Relaxed structures: Ti2AlO

In Ti2AlO, every Ti atom was replaced by Zr or Hf. Each began in the structure of Ti2AlO, and the atoms and the lattice relaxed within its symmetry.

Ti2AlO (P63/mmc), relaxed in GAM (VASP):
{"group": "P6_3/mmc", "cell": {"a": 2.901, "c": 14.207}, "sites": [["Al", "2c", "1/3", "2/3", 0.25], ["O", "2a", 0, 0, 0], ["Ti", "4f", "1/3", "2/3", 0.5951]]}

Ti2AlO (P63/mmc), relaxed in PBEsol+U (VASP):
{"group": "P6_3/mmc", "cell": {"a": 2.917, "c": 14.133}, "sites": [["Al", "2c", "1/3", "2/3", 0.25], ["O", "2a", 0, 0, 0], ["Ti", "4f", "1/3", "2/3", 0.5934]]}

Ti2AlO (P63/mmc), relaxed in r2SCAN+rVV10 (our DFT code):
{"group": "P6_3/mmc", "cell": {"a": 2.887, "c": 14.101}, "sites": [["Al", "2c", "1/3", "2/3", 0.25], ["O", "2a", 0, 0, 0], ["Ti", "4f", "1/3", "2/3", 0.5936]]}

Ti2AlO (P63/mmc), relaxed in HISS (our DFT code):
{"group": "P6_3/mmc", "cell": {"a": 2.862, "c": 14.106}, "sites": [["Al", "2c", "1/3", "2/3", 0.25], ["O", "2a", 0, 0, 0], ["Ti", "4f", "1/3", "2/3", 0.5944]]}

Ti2AlO (P63/mmc), relaxed in WC (SIESTA):
{"group": "P6_3/mmc", "cell": {"a": 2.904, "c": 13.976}, "sites": [["Al", "2c", "1/3", "2/3", 0.25], ["O", "2a", 0, 0, 0], ["Ti", "4f", "1/3", "2/3", 0.592]]}

Zr2AlO (P63/mmc), relaxed in PBEsol (our DFT code):
{"group": "P6_3/mmc", "cell": {"a": 3.139, "c": 14.741}, "sites": [["Al", "2c", "1/3", "2/3", 0.25], ["O", "2a", 0, 0, 0], ["Zr", "4f", "1/3", "2/3", 0.5943]]}

Zr2AlO (P63/mmc), relaxed in GAM (VASP):
{"group": "P6_3/mmc", "cell": {"a": 3.14, "c": 15.054}, "sites": [["Al", "2c", "1/3", "2/3", 0.25], ["O", "2a", 0, 0, 0], ["Zr", "4f", "1/3", "2/3", 0.5979]]}

Zr2AlO (P63/mmc), relaxed in PBEsol+U (VASP):
{"group": "P6_3/mmc", "cell": {"a": 3.139, "c": 14.754}, "sites": [["Al", "2c", "1/3", "2/3", 0.25], ["O", "2a", 0, 0, 0], ["Zr", "4f", "1/3", "2/3", 0.5945]]}

Zr2AlO (P63/mmc), relaxed in r2SCAN+rVV10 (our DFT code):
{"group": "P6_3/mmc", "cell": {"a": 3.127, "c": 15.02}, "sites": [["Al", "2c", "1/3", "2/3", 0.25], ["O", "2a", 0, 0, 0], ["Zr", "4f", "1/3", "2/3", 0.5964]]}

Zr2AlO (P63/mmc), relaxed in HSE06 (our DFT code):
{"group": "P6_3/mmc", "cell": {"a": 3.138, "c": 14.864}, "sites": [["Al", "2c", "1/3", "2/3", 0.25], ["O", "2a", 0, 0, 0], ["Zr", "4f", "1/3", "2/3", 0.5962]]}

Zr2AlO (P63/mmc), relaxed in HISS (our DFT code):
{"group": "P6_3/mmc", "cell": {"a": 3.133, "c": 14.842}, "sites": [["Al", "2c", "1/3", "2/3", 0.25], ["O", "2a", 0, 0, 0], ["Zr", "4f", "1/3", "2/3", 0.5969]]}

Hf2AlO (P63/mmc), relaxed in PBEsol (our DFT code):
{"group": "P6_3/mmc", "cell": {"a": 3.068, "c": 14.882}, "sites": [["Al", "2c", "1/3", "2/3", 0.25], ["Hf", "4f", "1/3", "2/3", 0.5968], ["O", "2a", 0, 0, 0]]}

Hf2AlO (P63/mmc), relaxed in GAM (VASP):
{"group": "P6_3/mmc", "cell": {"a": 3.084, "c": 15.03}, "sites": [["Al", "2c", "1/3", "2/3", 0.25], ["Hf", "4f", "1/3", "2/3", 0.5987], ["O", "2a", 0, 0, 0]]}

Hf2AlO (P63/mmc), relaxed in PBEsol+U (VASP):
{"group": "P6_3/mmc", "cell": {"a": 3.066, "c": 14.828}, "sites": [["Al", "2c", "1/3", "2/3", 0.25], ["Hf", "4f", "1/3", "2/3", 0.5962], ["O", "2a", 0, 0, 0]]}

Hf2AlO (P63/mmc), relaxed in r2SCAN+rVV10 (our DFT code):
{"group": "P6_3/mmc", "cell": {"a": 3.062, "c": 15.02}, "sites": [["Al", "2c", "1/3", "2/3", 0.25], ["Hf", "4f", "1/3", "2/3", 0.5981], ["O", "2a", 0, 0, 0]]}

Hf2AlO (P63/mmc), relaxed in HSE06 (our DFT code):
{"group": "P6_3/mmc", "cell": {"a": 3.091, "c": 14.899}, "sites": [["Al", "2c", "1/3", "2/3", 0.25], ["Hf", "4f", "1/3", "2/3", 0.5982], ["O", "2a", 0, 0, 0]]}

Hf2AlO (P63/mmc), relaxed in HISS (our DFT code):
{"group": "P6_3/mmc", "cell": {"a": 3.084, "c": 14.85}, "sites": [["Al", "2c", "1/3", "2/3", 0.25], ["Hf", "4f", "1/3", "2/3", 0.5987], ["O", "2a", 0, 0, 0]]}

Hf2AlO (P63/mmc), relaxed in WC (SIESTA):
{"group": "P6_3/mmc", "cell": {"a": 3.07, "c": 14.955}, "sites": [["Al", "2c", "1/3", "2/3", 0.25], ["Hf", "4f", "1/3", "2/3", 0.5971], ["O", "2a", 0, 0, 0]]}

Zr2AlO (P63/mmc), held on the lattice of Ti2AlO, relaxed in r2SCAN (our DFT code):
{"group": "P6_3/mmc", "cell": {"a": 2.893, "c": 14.127}, "sites": [["Al", "2c", "1/3", "2/3", 0.25], ["O", "2a", 0, 0, 0], ["Zr", "4f", "1/3", "2/3", 0.6005]]}

Zr2AlO (P63/mmc), held on the lattice of Ti2AlO, relaxed in PBEsol (our DFT code):
{"group": "P6_3/mmc", "cell": {"a": 2.903, "c": 13.853}, "sites": [["Al", "2c", "1/3", "2/3", 0.25], ["O", "2a", 0, 0, 0], ["Zr", "4f", "1/3", "2/3", 0.5991]]}

Zr2AlO (P63/mmc), held on the lattice of Ti2AlO, relaxed in GAM (VASP):
{"group": "P6_3/mmc", "cell": {"a": 2.901, "c": 14.207}, "sites": [["Al", "2c", "1/3", "2/3", 0.25], ["O", "2a", 0, 0, 0], ["Zr", "4f", "1/3", "2/3", 0.6008]]}

Zr2AlO (P63/mmc), held on the lattice of Ti2AlO, relaxed in PBEsol+U (VASP):
{"group": "P6_3/mmc", "cell": {"a": 2.917, "c": 14.133}, "sites": [["Al", "2c", "1/3", "2/3", 0.25], ["O", "2a", 0, 0, 0], ["Zr", "4f", "1/3", "2/3", 0.5989]]}

Zr2AlO (P63/mmc), held on the lattice of Ti2AlO, relaxed in r2SCAN+rVV10 (our DFT code):
{"group": "P6_3/mmc", "cell": {"a": 2.887, "c": 14.1}, "sites": [["Al", "2c", "1/3", "2/3", 0.25], ["O", "2a", 0, 0, 0], ["Zr", "4f", "1/3", "2/3", 0.6005]]}

Zr2AlO (P63/mmc), held on the lattice of Ti2AlO, relaxed in HSE06 (our DFT code):
{"group": "P6_3/mmc", "cell": {"a": 2.88, "c": 14.084}, "sites": [["Al", "2c", "1/3", "2/3", 0.25], ["O", "2a", 0, 0, 0], ["Zr", "4f", "1/3", "2/3", 0.6003]]}

Zr2AlO (P63/mmc), held on the lattice of Ti2AlO, relaxed in HISS (our DFT code):
{"group": "P6_3/mmc", "cell": {"a": 2.861, "c": 14.107}, "sites": [["Al", "2c", "1/3", "2/3", 0.25], ["O", "2a", 0, 0, 0], ["Zr", "4f", "1/3", "2/3", 0.6008]]}
